Relaxed structures: Fm-3m PtIn2(110) on I-42d SiO2(001)

5 cells of PtIn2(110) on 6 of SiO2(001), with [1-11] along [120]; the film is strained by +2.6% and −3.2% in the plane and +0.7% along its normal. The learned potential PET-MAD placed the film on the substrate, for up to three pairs of terminations. DFT then relaxed up to 6 Å on each side of the interface, with the rest of the substrate held and the rest of the film rigid, and the same atoms of each slab alone.

The interface (60 In, 120 O, 30 Pt and 60 Si atoms), relaxed in r2SCAN+rVV10:
270
Lattice="4.8856 9.7713 0 -9.7713 9.7713 0 0 0 44.8" pbc="T T F"
O -2.706 3.161 7.13
O -7.592 8.046 7.13
O -2.706 8.046 7.13
O 2.179 8.046 7.13
O -7.592 12.932 7.13
O -2.706 12.932 7.13
Si -2.2 4.274 8.017
Si -7.086 9.159 8.017
Si -2.2 9.159 8.017
Si 2.685 9.159 8.017
Si -7.086 14.045 8.017
Si -2.2 14.045 8.017
O -0.682 4.529 8.433
O -5.567 9.414 8.433
O -0.682 9.415 8.433
O 4.204 9.414 8.433
O -5.567 14.3 8.433
O -0.682 14.3 8.433
O -3.099 5.303 8.877
O 1.787 5.303 8.877
O -7.985 10.188 8.877
O -3.099 10.188 8.877
O 1.787 10.188 8.877
O -3.099 15.074 8.877
Si -4.553 5.085 9.556
Si 0.332 5.085 9.556
Si -9.439 9.971 9.556
Si -4.553 9.971 9.556
Si 0.332 9.971 9.556
Si -4.553 14.856 9.556
O -0.257 1.563 10.172
O -5.143 6.449 10.172
O -0.258 6.449 10.172
O -5.143 11.334 10.172
O -0.257 11.335 10.172
O -5.143 16.22 10.172
O 0.553 3.999 10.731
O -4.333 8.884 10.731
O 0.553 8.884 10.731
O -4.333 13.77 10.731
O 0.553 13.77 10.731
O -4.333 18.655 10.731
Si 0.057 2.606 11.365
Si -4.828 7.491 11.365
Si 0.057 7.491 11.365
Si -4.828 12.377 11.365
Si 0.057 12.377 11.365
Si -4.828 17.263 11.365
O -1.257 2.931 12.232
O -6.142 7.817 12.232
O -1.257 7.817 12.232
O 3.629 7.817 12.232
O -6.142 12.702 12.232
O -1.257 12.702 12.232
O -3.687 6.835 12.296
O 1.199 6.835 12.296
O -8.572 11.721 12.296
O -3.686 11.721 12.296
O 1.199 11.721 12.296
O -3.686 16.607 12.296
Si -2.443 2.443 13.198
Si -7.328 7.328 13.198
Si -2.443 7.329 13.198
Si 2.443 7.329 13.198
Si -7.328 12.214 13.198
Si -2.443 12.214 13.198
O -2.97 3.664 14.11
O -1.916 6.107 14.11
O 2.97 6.107 14.11
O -7.856 8.55 14.11
O -2.97 8.55 14.11
O 1.916 8.55 14.11
O -6.801 10.993 14.11
O -1.916 10.993 14.11
O 2.97 10.993 14.11
O -7.856 13.435 14.11
O -2.97 13.435 14.11
O -1.916 15.878 14.11
Si -2.443 4.886 15.023
Si 2.443 4.886 15.023
Si -7.329 9.771 15.023
Si -2.443 9.771 15.023
Si 2.443 9.771 15.023
Si -2.443 14.657 15.023
O -1.221 4.358 15.935
O -3.664 5.413 15.935
O 1.221 5.413 15.935
O -6.107 9.244 15.935
O -1.221 9.244 15.935
O 3.664 9.244 15.935
O -8.55 10.299 15.935
O -3.664 10.298 15.935
O 1.221 10.298 15.935
O -6.107 14.13 15.935
O -1.221 14.13 15.935
O -3.664 15.184 15.935
Si 0 0 16.847
Si -4.886 4.886 16.847
Si 0 4.886 16.847
Si -4.886 9.771 16.847
Si 0 9.771 16.847
Si -4.886 14.657 16.847
O -0.527 1.221 17.759
O 0.527 3.664 17.759
O -5.413 6.107 17.759
O -0.527 6.107 17.759
O -4.358 8.55 17.759
O 0.527 8.55 17.759
O -5.413 10.993 17.759
O -0.527 10.993 17.759
O -4.358 13.435 17.759
O 0.527 13.435 17.759
O -5.413 15.878 17.759
O -4.358 18.321 17.759
Si 0 2.443 18.672
Si -4.886 7.329 18.672
Si 0 7.328 18.672
Si -4.886 12.214 18.672
Si 0 12.214 18.672
Si -4.886 17.1 18.672
O 1.256 6.688 19.451
O -3.628 6.77 19.503
O 3.625 7.878 19.517
O -1.256 12.76 19.507
O -8.541 11.738 19.572
O -6.115 12.715 19.576
O -1.217 2.782 19.696
O -6.075 7.804 19.661
O -1.177 7.793 19.659
O 1.175 11.747 19.675
O -3.693 11.781 19.654
O -3.694 16.721 19.679
Si 2.484 7.141 20.378
Si -2.417 7.161 20.48
Si -7.282 12.099 20.492
Si -2.337 12.071 20.475
Si 2.454 12.017 20.628
Si -2.397 17.025 20.595
O -1.829 10.625 20.995
O -6.626 15.605 21.076
O -1.974 5.818 21.246
O -6.892 10.714 21.2
O -2.003 15.596 21.225
O 1.88 8.174 21.444
O -2.906 8.253 21.548
O 2.735 10.662 21.472
O -7.582 13.175 21.648
O -2.487 13.041 21.748
O -2.709 3.362 21.761
O -7.566 8.296 21.811
Si -2.573 9.72 22.111
Si -7.318 14.66 22.192
Si -2.465 14.539 22.349
Si -2.465 4.81 22.404
Si 2.28 9.408 22.387
Si -7.47 9.806 22.41
O 1.009 5.511 22.483
O -3.986 10.389 22.483
O -3.978 14.793 22.865
O -8.919 10.295 22.976
O -3.832 5.272 23.112
O 3.533 8.923 23.306
O 0.973 9.676 23.318
O -1.646 9.643 23.419
O -0.394 7.362 23.542
O -5.168 12.474 23.524
O -1.304 4.845 23.552
O -6.353 10.009 23.587
O -6.455 14.677 23.58
O -1.467 14.7 23.597
Si 0.02 5.807 23.705
Si -4.966 10.869 23.66
Si -0.32 8.925 24.035
Si -4.944 14.057 23.963
Si 4.738 9.651 24.15
Si -4.878 4.98 24.325
O -3.999 18.405 24.943
O 0.085 13.251 25.009
O 0.647 5.398 25.133
O -4.322 10.613 25.127
Pt 3.543 10.828 25.985
In -0.357 3.585 26.128
Pt -4.868 6.562 26.135
In 0.711 11.474 26.13
In -6.985 15.196 26.085
In -2.79 16.893 26.079
Pt -4.244 14.548 26.16
In -2.114 6.505 26.336
In 2.086 8.546 26.294
Pt -0.582 8.989 26.336
In -3.447 9.087 26.373
In -8.547 10.227 26.488
In -1.495 14.058 26.522
In -4.984 12.069 26.588
Pt -7.565 12.639 26.765
Pt -1.311 4.906 28.401
In -4.023 5.288 28.519
Pt 2.64 6.905 28.452
In -0.068 7.367 28.541
In -5.435 8.07 28.471
In 3.902 9.365 28.529
In 2.472 12.141 28.452
Pt -0.301 12.612 28.524
In -4.48 15.939 28.547
Pt -8.128 8.601 28.575
In -1.485 10.184 28.603
In 1.378 4.449 28.73
Pt -4.182 10.547 28.668
In -3.07 13.053 28.697
In -6.843 11.014 28.826
In -0.619 3.404 30.763
In -1.962 6.23 30.788
Pt -4.686 6.695 30.814
In 1.951 8.22 30.802
Pt 3.111 10.7 30.796
In 0.427 11.191 30.792
Pt -7.657 12.638 30.838
In -1.011 14.033 30.821
Pt -3.724 14.577 30.849
In -6.427 15.131 30.798
In -2.502 17.013 30.824
Pt -0.767 8.704 30.86
In -3.486 9.129 30.858
In -8.864 10.144 30.866
In -4.936 12.123 30.896
In 1.431 4.272 33.075
Pt -1.273 4.793 33.076
In -3.977 5.316 33.076
Pt 2.636 6.747 33.076
In -0.068 7.27 33.076
In -5.409 8.18 33.075
Pt -8.113 8.702 33.076
In 3.84 9.224 33.076
In -1.501 10.134 33.075
Pt -4.204 10.656 33.076
In -6.908 11.179 33.076
In 2.408 12.089 33.075
Pt -0.296 12.61 33.076
In -3 13.133 33.076
In -4.432 15.997 33.075
In -0.55 3.347 35.315
In -1.994 6.24 35.318
In 1.914 8.194 35.318
In -3.481 9.21 35.315
In -8.834 10.148 35.318
In 0.428 11.164 35.315
In -4.926 12.102 35.318
In -1.017 14.057 35.318
In -6.412 15.073 35.315
In -2.504 17.027 35.315
Pt -4.692 6.746 35.37
Pt -0.783 8.7 35.37
Pt 3.125 10.654 35.37
Pt -7.623 12.609 35.37
Pt -3.715 14.563 35.37
Pt -1.273 4.791 37.497
Pt 2.636 6.746 37.497
Pt -8.113 8.7 37.497
Pt -4.204 10.654 37.497
Pt -0.296 12.608 37.497
In 1.401 4.327 37.629
In -3.946 5.254 37.63
In -0.037 7.208 37.63
In -5.439 8.236 37.629
In 3.871 9.162 37.63
In -1.53 10.19 37.629
In -6.877 11.117 37.63
In 2.378 12.144 37.629
In -2.969 13.071 37.63
In -4.462 16.053 37.629

The strained slab of Fm-3m PtIn2(110) alone (60 In and 30 Pt atoms), relaxed in r2SCAN+rVV10:
90
Lattice="4.8856 9.7713 0 -9.7713 9.7713 0 0 0 25.6" pbc="T T F"
In -0.556 3.325 7.118
In -2.025 6.284 7.118
In 1.883 8.238 7.118
In -3.488 9.188 7.118
In -8.865 10.192 7.118
In 0.421 11.143 7.118
In -4.956 12.146 7.118
In -1.048 14.101 7.118
In -6.419 15.051 7.118
In -2.511 17.005 7.118
Pt -4.711 6.759 7.261
Pt -0.802 8.713 7.261
Pt 3.106 10.668 7.261
Pt -7.642 12.622 7.261
Pt -3.733 14.576 7.261
Pt -1.291 4.805 9.371
Pt 2.617 6.759 9.371
Pt -8.131 8.714 9.371
Pt -4.223 10.668 9.371
Pt -0.314 12.622 9.371
In 1.409 4.297 9.45
In -3.992 5.313 9.451
In -0.083 7.267 9.451
In -5.431 8.206 9.45
In 3.825 9.222 9.451
In -1.522 10.16 9.45
In -6.923 11.176 9.451
In 2.386 12.114 9.45
In -3.015 13.13 9.451
In -4.454 16.023 9.45
In -0.586 3.371 11.663
In -1.998 6.24 11.663
Pt -4.712 6.76 11.691
In 1.91 8.195 11.663
Pt -0.803 8.714 11.691
In -3.517 9.233 11.663
In -8.838 10.149 11.663
Pt 3.105 10.668 11.691
In 0.391 11.188 11.663
In -4.929 12.103 11.663
Pt -7.643 12.623 11.691
In -1.021 14.057 11.663
Pt -3.735 14.577 11.691
In -6.449 15.096 11.663
In -2.54 17.05 11.663
In 1.41 4.284 13.927
Pt -1.293 4.806 13.928
In -3.997 5.328 13.928
Pt 2.615 6.76 13.928
In -0.088 7.283 13.928
In -5.429 8.193 13.927
Pt -8.133 8.714 13.928
In 3.82 9.237 13.928
In -1.521 10.147 13.927
Pt -4.224 10.668 13.928
In -6.928 11.191 13.928
In 2.388 12.101 13.927
Pt -0.316 12.623 13.928
In -3.02 13.145 13.928
In -4.452 16.01 13.927
In -0.57 3.36 16.167
In -2.015 6.252 16.17
Pt -4.712 6.758 16.222
In 1.894 8.206 16.17
Pt -0.804 8.712 16.222
In -3.501 9.222 16.167
In -8.854 10.161 16.17
Pt 3.105 10.667 16.222
In 0.407 11.177 16.167
In -4.946 12.115 16.17
Pt -7.643 12.621 16.222
In -1.037 14.069 16.17
Pt -3.735 14.575 16.222
In -6.433 15.085 16.167
In -2.524 17.039 16.167
Pt -1.293 4.804 18.348
Pt 2.616 6.758 18.348
Pt -8.133 8.712 18.348
Pt -4.224 10.667 18.348
Pt -0.316 12.621 18.348
In 1.381 4.34 18.481
In -3.966 5.266 18.482
In -0.057 7.22 18.482
In -5.459 8.248 18.481
In 3.851 9.175 18.482
In -1.55 10.202 18.481
In -6.897 11.129 18.482
In 2.358 12.157 18.481
In -2.989 13.083 18.482
In -4.482 16.065 18.481
